Relaxed crystal structures

Ba2LaMn2O7 (I4/mmm), relaxed in r2SCAN:
{"group": "I4/mmm", "cell": {"a": 3.946, "c": 20.689}, "sites": [["Ba", "4e", 0, 0, 0.1815], ["La", "2a", 0, 0, 0], ["Mn", "4e", 0, 0, 0.4073], ["O", "2b", 0, 0, 0.5], ["O", "4e", 0, 0, 0.3154], ["O", "8g", 0, 0.5, 0.0868]]}

Sr2LaFe2O7 (Cmme), relaxed in r2SCAN:
{"group": "Cmme", "cell": {"a": 5.481, "b": 20.14, "c": 5.491}, "sites": [["Sr", "8m", 0, 0.0669, 0.2492], ["La", "4g", 0, 0.25, 0.2558], ["Fe", "8m", 0, 0.1513, 0.7519], ["O", "4g", 0, 0.25, 0.7299], ["O", "8j", 0.25, 0.161, 0], ["O", "8k", 0.25, 0.1563, 0.5], ["O", "8m", 0, 0.056, 0.7566]]}

RbLa2Mn2O7 (I4/mmm), relaxed in r2SCAN:
{"group": "I4/mmm", "cell": {"a": 3.95, "c": 19.768}, "sites": [["Rb", "2a", 0, 0, 0], ["La", "4e", 0, 0, 0.1793], ["Mn", "4e", 0, 0, 0.4059], ["O", "2b", 0, 0, 0.5], ["O", "4e", 0, 0, 0.3011], ["O", "8g", 0, 0.5, 0.1057]]}

RbLa2Mn2O7 (I4/mmm), relaxed in r2SCAN+U:
{"group": "I4/mmm", "cell": {"a": 3.832, "c": 21.148}, "sites": [["Rb", "2a", 0, 0, 0], ["La", "4e", 0, 0, 0.1824], ["Mn", "4e", 0, 0, 0.4095], ["O", "2b", 0, 0, 0.5], ["O", "4e", 0, 0, 0.2954], ["O", "8g", 0, 0.5, 0.1058]]}
